Relaxed structures: Pna21 MgGeN2(010) on Fm-3m Rb2S(110)

3 cells of MgGeN2(010) on 2 of Rb2S(110), with [100] along [1-10]; the film is strained by −0.3% and −0.6% in the plane and +0.5% along its normal. The learned potential PET-MAD placed the film on the substrate, for up to three pairs of terminations. DFT then relaxed up to 6 Å on each side of the interface, with the rest of the substrate held and the rest of the film rigid, and the same atoms of each slab alone.

The interface (36 Ge, 36 Mg, 72 N, 28 Rb and 14 S atoms), relaxed in r2SCAN+rVV10:
186
Lattice="5.4566 0 0 0 15.4337 0 0 0 50.4" pbc="T T F"
Rb 2.724 1.824 6.672
Rb 2.725 5.889 6.672
Rb 2.724 9.541 6.672
Rb 2.725 13.605 6.672
S 5.448 7.713 6.904
S 5.448 15.43 6.904
S 2.721 3.857 9.349
S 2.721 11.574 9.349
Rb 5.454 1.948 9.495
Rb 5.452 5.764 9.501
Rb 5.454 9.665 9.495
Rb 5.452 13.481 9.501
S 0 0 12.18
Rb 2.728 1.929 12.18
Rb 2.728 5.788 12.18
S 0 7.717 12.18
Rb 2.728 9.646 12.18
Rb 2.728 13.505 12.18
Rb 0 1.929 14.909
S 2.728 3.858 14.909
Rb 0 5.788 14.909
Rb 0 9.646 14.909
S 2.728 11.575 14.909
Rb 0 13.505 14.909
S 0 0 17.637
Rb 2.728 1.929 17.637
Rb 2.728 5.788 17.637
S 0 7.717 17.637
Rb 2.728 9.646 17.637
Rb 2.728 13.505 17.637
Rb 0.297 5.668 20.231
S 2.506 11.641 20.316
Rb 5.145 13.455 20.287
S 2.949 3.777 20.357
Rb 5.397 9.585 20.38
Rb 0.058 1.815 20.454
S 1.002 7.614 22.693
Rb 1.916 13.66 22.921
Rb 3.651 6.042 23.049
S 4.355 0.011 23.136
Rb 2.884 10.061 23.202
Rb 2.509 2.68 23.314
Mg 0.951 6.987 25.084
N 1.014 4.913 25.156
N 0.94 10.329 25.315
Ge 4.609 14.585 25.279
N 4.242 12.777 25.395
N 0.953 14.787 25.398
N 4.533 2.544 25.54
N 4.529 7.765 25.519
Mg 0.761 1.361 25.618
Mg 0.821 12.374 25.634
Ge 4.959 4.269 25.729
Ge 4.912 9.509 25.728
N 3.847 15.406 26.826
Mg 1.963 4.426 26.948
N 3.861 5.138 26.888
Ge 3.704 1.796 27.026
Ge 3.759 7.011 27.012
Mg 1.926 9.595 26.995
N 3.822 10.257 26.969
Ge 3.727 12.116 27.034
N 1.916 2.306 27.115
N 1.957 7.476 27.08
Mg 1.966 14.63 27.091
N 1.985 12.602 27.299
N 4.666 2.333 28.562
Ge 1.042 6.953 28.637
N 4.698 7.462 28.57
N 4.706 12.632 28.564
Ge 1.006 1.812 28.691
Mg 4.628 4.444 28.727
Mg 4.618 9.549 28.749
Mg 4.634 14.72 28.657
N 1.14 5.087 28.784
N 1.097 10.22 28.83
Ge 1.015 12.073 28.752
N 1.117 15.398 28.827
N 1.741 2.528 30.224
N 1.748 7.661 30.208
Mg 3.696 1.846 30.339
Mg 3.696 6.991 30.339
Mg 3.696 12.135 30.339
N 1.748 12.811 30.272
Ge 1.83 4.378 30.359
Ge 1.83 9.523 30.359
Ge 1.83 14.667 30.359
N 3.62 4.897 30.47
N 3.62 10.042 30.47
N 3.62 15.187 30.47
N 0.89 4.897 31.889
N 0.89 10.042 31.889
N 0.89 15.187 31.889
Mg 0.968 1.846 32.023
Ge 4.556 4.378 32.003
Mg 0.968 6.991 32.023
Ge 4.556 9.523 32.003
Mg 0.968 12.135 32.023
Ge 4.556 14.667 32.003
N 4.47 2.526 32.127
N 4.47 7.671 32.127
N 4.47 12.815 32.127
N 3.826 5.093 33.543
N 3.826 10.238 33.543
N 3.826 15.382 33.543
Ge 3.761 1.802 33.671
Mg 1.883 4.413 33.658
Ge 3.761 6.946 33.671
Mg 1.883 9.557 33.658
Ge 3.761 12.091 33.671
Mg 1.883 14.702 33.658
N 1.978 2.316 33.793
N 1.978 7.461 33.793
N 1.978 12.605 33.793
N 4.706 2.317 35.198
N 4.706 7.461 35.198
N 4.706 12.606 35.198
Ge 1.033 1.8 35.319
Mg 4.613 4.413 35.331
Ge 1.033 6.945 35.319
Mg 4.613 9.558 35.331
Ge 1.033 12.089 35.319
Mg 4.613 14.703 35.331
N 1.099 5.092 35.445
N 1.099 10.236 35.445
N 1.099 15.381 35.445
N 1.741 2.526 36.863
N 1.741 7.67 36.863
N 1.741 12.815 36.863
Mg 3.696 1.846 36.967
Ge 1.83 4.378 36.987
Mg 3.696 6.991 36.967
Ge 1.83 9.523 36.987
Mg 3.696 12.135 36.967
Ge 1.83 14.667 36.987
N 3.62 4.897 37.098
N 3.62 10.042 37.098
N 3.62 15.187 37.098
N 0.89 4.897 38.518
N 0.89 10.042 38.518
N 0.89 15.187 38.518
Ge 4.556 4.378 38.631
Ge 4.556 9.523 38.631
Ge 4.556 14.667 38.631
Mg 0.968 1.846 38.651
Mg 0.968 6.991 38.651
Mg 0.968 12.135 38.651
N 4.47 2.526 38.756
N 4.47 7.671 38.756
N 4.47 12.815 38.756
Mg 1.892 4.422 40.245
N 3.841 5.093 40.176
Mg 1.892 9.566 40.245
N 3.841 10.237 40.176
Mg 1.892 14.711 40.245
N 3.841 15.382 40.176
Ge 3.758 1.801 40.297
Ge 3.758 6.945 40.297
Ge 3.758 12.09 40.297
N 1.971 2.33 40.415
N 1.971 7.475 40.415
N 1.971 12.619 40.415
N 4.693 2.318 41.834
N 4.693 7.463 41.834
N 4.693 12.607 41.834
Ge 1.02 1.825 41.945
Ge 1.02 6.969 41.945
Ge 1.02 12.114 41.945
Mg 4.645 4.408 41.999
Mg 4.645 9.553 41.999
Mg 4.645 14.697 41.999
N 1.082 5.115 42.05
N 1.082 10.26 42.05
N 1.082 15.404 42.05
Ge 2.102 4.294 43.305
Ge 2.102 9.438 43.305
Ge 2.102 14.583 43.305
N 1.777 2.541 43.464
N 1.777 7.685 43.464
N 1.777 12.83 43.464
Mg 3.67 1.769 43.584
Mg 3.67 6.913 43.584
Mg 3.67 12.058 43.584
N 3.667 4.908 43.746
N 3.667 10.053 43.746
N 3.667 15.197 43.746

The strained slab of Pna21 MgGeN2(010) alone (36 Ge, 36 Mg and 72 N atoms), relaxed in r2SCAN+rVV10:
144
Lattice="5.4566 0 0 0 15.4337 0 0 0 32" pbc="T T F"
N 0.946 4.915 6.741
N 0.946 10.06 6.741
N 0.946 15.204 6.741
Mg 0.953 1.78 6.894
Mg 0.953 6.925 6.894
Mg 0.953 12.069 6.894
N 4.515 2.543 7.036
N 4.515 7.688 7.036
N 4.515 12.832 7.036
Ge 4.832 4.3 7.176
Ge 4.832 9.444 7.176
Ge 4.832 14.589 7.176
N 3.811 5.114 8.443
N 3.811 10.258 8.443
N 3.811 15.403 8.443
Ge 3.751 1.825 8.546
Mg 1.914 4.411 8.486
Ge 3.751 6.97 8.546
Mg 1.913 9.555 8.486
Ge 3.751 12.114 8.546
Mg 1.913 14.7 8.486
N 1.966 2.325 8.654
N 1.966 7.47 8.654
N 1.966 12.614 8.655
N 4.696 2.331 10.085
N 4.696 7.476 10.085
N 4.696 12.62 10.085
Ge 1.027 1.803 10.188
Mg 4.62 4.422 10.24
Ge 1.027 6.948 10.188
Mg 4.62 9.567 10.24
Ge 1.027 12.092 10.188
Mg 4.62 14.711 10.24
N 1.114 5.091 10.315
N 1.114 10.236 10.315
N 1.114 15.381 10.315
N 1.747 2.523 11.734
N 1.747 7.668 11.734
N 1.747 12.813 11.734
Mg 3.694 1.848 11.844
Mg 3.694 6.993 11.844
Mg 3.694 12.137 11.844
Ge 1.828 4.38 11.864
Ge 1.828 9.525 11.864
Ge 1.828 14.669 11.864
N 3.618 4.899 11.975
N 3.618 10.044 11.975
N 3.618 15.189 11.975
N 0.888 4.9 13.395
N 0.888 10.044 13.395
N 0.888 15.189 13.395
Mg 0.966 1.848 13.528
Ge 4.554 4.38 13.508
Mg 0.966 6.993 13.528
Ge 4.554 9.525 13.508
Mg 0.966 12.137 13.528
Ge 4.554 14.669 13.508
N 4.468 2.528 13.633
N 4.468 7.673 13.633
N 4.468 12.817 13.633
N 3.824 5.095 15.049
N 3.824 10.24 15.049
N 3.824 15.384 15.049
Ge 3.759 1.804 15.176
Mg 1.881 4.415 15.164
Ge 3.759 6.948 15.176
Mg 1.881 9.559 15.164
Ge 3.759 12.093 15.176
Mg 1.881 14.704 15.164
N 1.976 2.318 15.298
N 1.976 7.463 15.298
N 1.976 12.608 15.298
N 4.704 2.319 16.703
N 4.704 7.463 16.703
N 4.704 12.608 16.703
Ge 1.03 1.802 16.824
Mg 4.611 4.415 16.836
Ge 1.03 6.947 16.824
Mg 4.611 9.56 16.836
Ge 1.03 12.091 16.824
Mg 4.611 14.705 16.836
N 1.097 5.094 16.951
N 1.097 10.239 16.951
N 1.097 15.383 16.951
N 1.739 2.528 18.368
N 1.739 7.672 18.368
N 1.739 12.817 18.368
Mg 3.694 1.848 18.473
Ge 1.828 4.38 18.493
Mg 3.694 6.993 18.473
Ge 1.828 9.525 18.493
Mg 3.694 12.137 18.473
Ge 1.828 14.669 18.493
N 3.618 4.899 18.604
N 3.618 10.044 18.604
N 3.618 15.189 18.604
N 0.888 4.9 20.023
N 0.888 10.044 20.023
N 0.888 15.189 20.023
Ge 4.554 4.38 20.136
Ge 4.554 9.525 20.136
Ge 4.554 14.669 20.136
Mg 0.966 1.848 20.157
Mg 0.966 6.993 20.157
Mg 0.966 12.137 20.157
N 4.468 2.528 20.261
N 4.468 7.673 20.261
N 4.468 12.817 20.261
N 3.839 5.095 21.681
N 3.839 10.239 21.681
N 3.839 15.384 21.681
Ge 3.756 1.803 21.803
Mg 1.89 4.424 21.75
Ge 3.756 6.947 21.803
Mg 1.89 9.568 21.75
Ge 3.756 12.092 21.803
Mg 1.89 14.713 21.75
N 1.969 2.332 21.921
N 1.969 7.477 21.921
N 1.969 12.621 21.921
N 4.691 2.32 23.339
N 4.691 7.465 23.339
N 4.691 12.61 23.339
Ge 1.018 1.827 23.45
Ge 1.018 6.971 23.45
Ge 1.018 12.116 23.45
Mg 4.643 4.41 23.505
Mg 4.643 9.555 23.505
Mg 4.643 14.699 23.505
N 1.08 5.117 23.555
N 1.08 10.262 23.555
N 1.08 15.406 23.555
Ge 2.099 4.296 24.81
Ge 2.099 9.441 24.81
Ge 2.099 14.585 24.81
N 1.775 2.543 24.969
N 1.775 7.687 24.969
N 1.775 12.832 24.969
Mg 3.668 1.771 25.089
Mg 3.668 6.915 25.089
Mg 3.668 12.06 25.089
N 3.665 4.91 25.251
N 3.665 10.055 25.251
N 3.665 15.2 25.251

The interface (36 Ge, 36 Mg, 72 N, 28 Rb and 14 S atoms), relaxed in r2SCAN+rVV10:
186
Lattice="5.4566 0 0 0 15.4337 0 0 0 50.4" pbc="T T F"
Rb 2.724 1.824 6.649
Rb 2.725 5.889 6.649
Rb 2.724 9.541 6.649
Rb 2.725 13.605 6.649
S 5.448 7.713 6.88
S 5.448 15.43 6.88
S 2.721 3.857 9.326
S 2.721 11.574 9.326
Rb 5.454 1.948 9.472
Rb 5.452 5.764 9.477
Rb 5.454 9.665 9.472
Rb 5.452 13.481 9.477
S 0 0 12.157
Rb 2.728 1.929 12.157
Rb 2.728 5.788 12.157
S 0 7.717 12.157
Rb 2.728 9.646 12.157
Rb 2.728 13.505 12.157
Rb 0 1.929 14.885
S 2.728 3.858 14.885
Rb 0 5.788 14.885
Rb 0 9.646 14.885
S 2.728 11.575 14.885
Rb 0 13.505 14.885
S 0 0 17.614
Rb 2.728 1.929 17.614
Rb 2.728 5.788 17.614
S 0 7.717 17.614
Rb 2.728 9.646 17.614
Rb 2.728 13.505 17.614
Rb 5.197 13.365 20.183
S 2.929 3.917 20.34
S 2.54 11.486 20.29
Rb 0.051 1.852 20.37
Rb 0.265 5.737 20.352
Rb 5.414 9.543 20.379
S 4.481 15.232 22.67
Rb 1.852 13.675 23.035
Rb 3.393 5.936 23.083
S 0.893 7.756 23.089
Rb 2.629 2.252 23.187
Rb 2.951 10.158 23.151
Mg 4.62 14.806 25.123
N 1.115 5.065 25.174
N 1.129 0.008 25.317
Ge 0.846 6.848 25.262
N 1.094 10.36 25.288
N 4.548 7.44 25.518
N 4.581 12.742 25.544
N 4.587 2.396 25.589
Mg 4.778 4.39 25.648
Mg 4.821 9.408 25.562
Ge 0.765 1.631 25.794
Ge 0.741 11.982 25.791
N 1.846 7.498 26.808
N 1.885 2.443 26.992
Mg 1.841 4.534 27.014
Ge 3.638 6.983 27.027
Mg 1.903 9.561 27.016
N 1.896 12.715 26.993
N 3.797 -0.001 27.15
Ge 3.646 1.842 27.1
Ge 3.67 12.159 27.058
Mg 1.857 14.76 27.07
N 3.767 5.138 27.235
N 3.812 10.298 27.159
N 4.404 2.575 28.627
N 4.364 7.725 28.589
N 4.41 12.86 28.605
Mg 0.884 7.061 28.66
Ge 4.499 9.571 28.731
Ge 4.503 14.724 28.706
Mg 0.887 1.91 28.769
Ge 4.497 4.434 28.767
N 0.847 10.076 28.823
Mg 0.893 12.176 28.769
N 0.829 4.962 28.85
N 0.834 15.25 28.851
N 3.558 15.24 30.247
N 3.553 4.957 30.283
N 3.558 10.11 30.254
Mg 3.636 1.904 30.398
Ge 1.768 4.436 30.378
Mg 3.636 7.049 30.398
Ge 1.768 9.581 30.378
Mg 3.636 12.194 30.398
Ge 1.768 14.725 30.378
N 1.681 2.584 30.503
N 1.681 7.729 30.503
N 1.681 12.873 30.503
N 1.038 0.007 31.919
N 1.038 5.151 31.919
N 1.038 10.296 31.919
Ge 0.973 1.86 32.047
Mg 4.552 4.471 32.034
Ge 0.973 7.004 32.047
Mg 4.552 9.615 32.034
Ge 0.973 12.149 32.047
Mg 4.552 14.76 32.034
N 4.646 2.374 32.168
N 4.646 7.519 32.168
N 4.646 12.664 32.168
N 1.918 2.375 33.573
N 1.918 7.519 33.573
N 1.918 12.664 33.573
Ge 3.701 1.858 33.694
Mg 1.824 4.471 33.706
Ge 3.701 7.003 33.694
Mg 1.824 9.616 33.706
Ge 3.701 12.147 33.694
Mg 1.824 14.761 33.706
N 3.767 0.005 33.821
N 3.767 5.15 33.821
N 3.767 10.294 33.821
N 4.409 2.584 35.238
N 4.409 7.728 35.238
N 4.409 12.873 35.238
Mg 0.907 1.904 35.343
Mg 0.907 7.049 35.343
Mg 0.907 12.193 35.343
Ge 4.498 4.436 35.363
Ge 4.498 9.581 35.363
Ge 4.498 14.725 35.363
N 0.831 4.955 35.474
N 0.831 10.1 35.474
N 0.831 15.245 35.474
N 3.558 4.956 36.893
N 3.558 10.1 36.893
N 3.558 15.245 36.893
Mg 3.636 1.904 37.027
Ge 1.768 4.436 37.006
Mg 3.636 7.049 37.027
Ge 1.768 9.581 37.006
Mg 3.636 12.194 37.027
Ge 1.768 14.725 37.006
N 1.681 2.584 37.131
N 1.681 7.729 37.131
N 1.681 12.873 37.131
N 1.038 0.007 38.547
N 1.038 5.151 38.547
N 1.038 10.296 38.547
Ge 0.973 1.86 38.675
Mg 4.552 4.471 38.662
Ge 0.973 7.004 38.675
Mg 4.552 9.615 38.662
Ge 0.973 12.149 38.675
Mg 4.552 14.76 38.662
N 4.646 2.374 38.797
N 4.646 7.519 38.797
N 4.646 12.664 38.797
N 1.914 2.373 40.204
N 1.914 7.517 40.204
N 1.914 12.662 40.204
Ge 3.703 1.854 40.32
Mg 1.837 4.471 40.298
Ge 3.703 6.999 40.32
Mg 1.837 9.616 40.298
Ge 3.703 12.143 40.32
Mg 1.837 14.76 40.298
N 3.786 -0.001 40.446
N 3.786 5.144 40.446
N 3.786 10.288 40.446
N 4.424 2.571 41.87
N 4.424 7.716 41.87
N 4.424 12.86 41.87
Mg 0.904 1.882 42.009
Ge 4.514 4.42 41.989
Mg 0.904 7.026 42.009
Ge 4.514 9.564 41.989
Mg 0.904 12.171 42.009
Ge 4.514 14.709 41.989
N 0.831 4.97 42.1
N 0.831 10.114 42.1
N 0.831 15.259 42.1
Ge 1.938 4.214 43.348
Ge 1.938 9.358 43.348
Ge 1.938 14.503 43.348
N 3.571 4.973 43.486
N 3.571 10.117 43.486
N 3.571 15.262 43.486
Mg 3.564 1.839 43.621
Mg 3.564 6.984 43.621
Mg 3.564 12.128 43.621
N 1.693 2.55 43.772
N 1.693 7.694 43.772
N 1.693 12.839 43.772

The strained slab of Pna21 MgGeN2(010) alone (36 Ge, 36 Mg and 72 N atoms), relaxed in r2SCAN+rVV10:
144
Lattice="5.4566 0 0 0 15.4337 0 0 0 32" pbc="T T F"
N 1.038 5.126 6.744
N 1.038 10.271 6.744
N 1.038 15.415 6.744
Mg 4.62 4.421 6.894
Mg 4.62 9.566 6.894
Mg 4.62 14.71 6.894
N 4.623 2.412 7.044
N 4.623 7.557 7.044
N 4.623 12.701 7.044
Ge 0.806 1.652 7.158
Ge 0.806 6.797 7.158
Ge 0.806 11.941 7.158
N 1.908 2.402 8.423
N 1.908 7.547 8.423
N 1.908 12.691 8.423
Ge 3.681 1.851 8.536
Mg 1.829 4.459 8.503
Ge 3.681 6.996 8.536
Mg 1.829 9.604 8.503
Ge 3.68 12.14 8.536
Mg 1.829 14.748 8.503
N 3.765 5.143 8.656
N 3.765 10.287 8.656
N 3.765 15.432 8.656
N 4.404 2.571 10.088
N 4.404 7.716 10.088
N 4.404 12.86 10.088
Mg 0.898 1.9 10.215
Ge 4.496 4.428 10.201
Mg 0.898 7.045 10.215
Ge 4.496 9.572 10.201
Mg 0.898 12.19 10.215
Ge 4.496 14.717 10.201
N 0.83 4.951 10.317
N 0.83 10.095 10.317
N 0.83 15.24 10.317
N 3.555 4.955 11.732
N 3.555 10.1 11.732
N 3.555 15.244 11.732
Mg 3.636 1.903 11.871
Ge 1.768 4.435 11.851
Mg 3.636 7.048 11.871
Ge 1.768 9.58 11.851
Mg 3.636 12.192 11.871
Ge 1.768 14.724 11.851
N 1.681 2.583 11.976
N 1.681 7.728 11.976
N 1.681 12.872 11.976
N 1.038 0.006 13.392
N 1.038 5.15 13.392
N 1.038 10.295 13.392
Ge 0.973 1.859 13.52
Mg 4.552 4.47 13.507
Ge 0.973 7.003 13.52
Mg 4.552 9.614 13.507
Ge 0.973 12.148 13.52
Mg 4.552 14.759 13.507
N 4.646 2.373 13.641
N 4.646 7.518 13.641
N 4.646 12.662 13.641
N 1.918 2.373 15.046
N 1.918 7.518 15.046
N 1.918 12.663 15.046
Ge 3.701 1.857 15.168
Mg 1.824 4.47 15.179
Ge 3.701 7.002 15.168
Mg 1.824 9.615 15.179
Ge 3.701 12.146 15.168
Mg 1.824 14.759 15.179
N 3.767 0.004 15.294
N 3.767 5.149 15.294
N 3.767 10.293 15.294
N 4.409 2.582 16.712
N 4.409 7.727 16.712
N 4.409 12.871 16.712
Mg 0.907 1.903 16.816
Ge 4.498 4.435 16.836
Mg 0.907 7.048 16.816
Ge 4.498 9.579 16.836
Mg 0.907 12.192 16.816
Ge 4.498 14.724 16.836
N 0.831 4.954 16.947
N 0.831 10.099 16.947
N 0.831 15.243 16.947
N 3.558 4.954 18.366
N 3.558 10.099 18.366
N 3.558 15.244 18.366
Mg 3.636 1.903 18.5
Ge 1.768 4.435 18.479
Mg 3.636 7.048 18.5
Ge 1.768 9.58 18.479
Mg 3.636 12.192 18.5
Ge 1.768 14.724 18.479
N 1.681 2.583 18.604
N 1.681 7.728 18.604
N 1.681 12.872 18.604
N 1.038 0.006 20.02
N 1.038 5.15 20.02
N 1.038 10.295 20.02
Ge 0.973 1.859 20.148
Mg 4.552 4.47 20.135
Ge 0.973 7.003 20.148
Mg 4.552 9.614 20.135
Ge 0.973 12.148 20.148
Mg 4.552 14.759 20.135
N 4.646 2.373 20.27
N 4.646 7.518 20.27
N 4.646 12.662 20.27
N 1.914 2.372 21.677
N 1.914 7.516 21.677
N 1.914 12.661 21.677
Ge 3.703 1.853 21.793
Mg 1.838 4.47 21.771
Ge 3.703 6.997 21.793
Mg 1.838 9.615 21.771
Ge 3.703 12.142 21.793
Mg 1.838 14.759 21.771
N 3.786 5.142 21.919
N 3.786 10.287 21.919
N 3.786 15.432 21.919
N 4.424 2.57 23.343
N 4.424 7.715 23.343
N 4.424 12.859 23.343
Mg 0.904 1.88 23.482
Ge 4.515 4.419 23.462
Mg 0.904 7.025 23.482
Ge 4.515 9.563 23.462
Mg 0.904 12.17 23.482
Ge 4.515 14.708 23.462
N 0.831 4.968 23.573
N 0.831 10.113 23.573
N 0.831 15.258 23.573
Ge 1.938 4.213 24.822
Ge 1.938 9.357 24.822
Ge 1.938 14.502 24.822
N 3.571 4.971 24.959
N 3.571 10.116 24.959
N 3.571 15.261 24.959
Mg 3.564 1.838 25.094
Mg 3.564 6.982 25.094
Mg 3.564 12.127 25.094
N 1.694 2.549 25.245
N 1.694 7.693 25.245
N 1.694 12.838 25.245
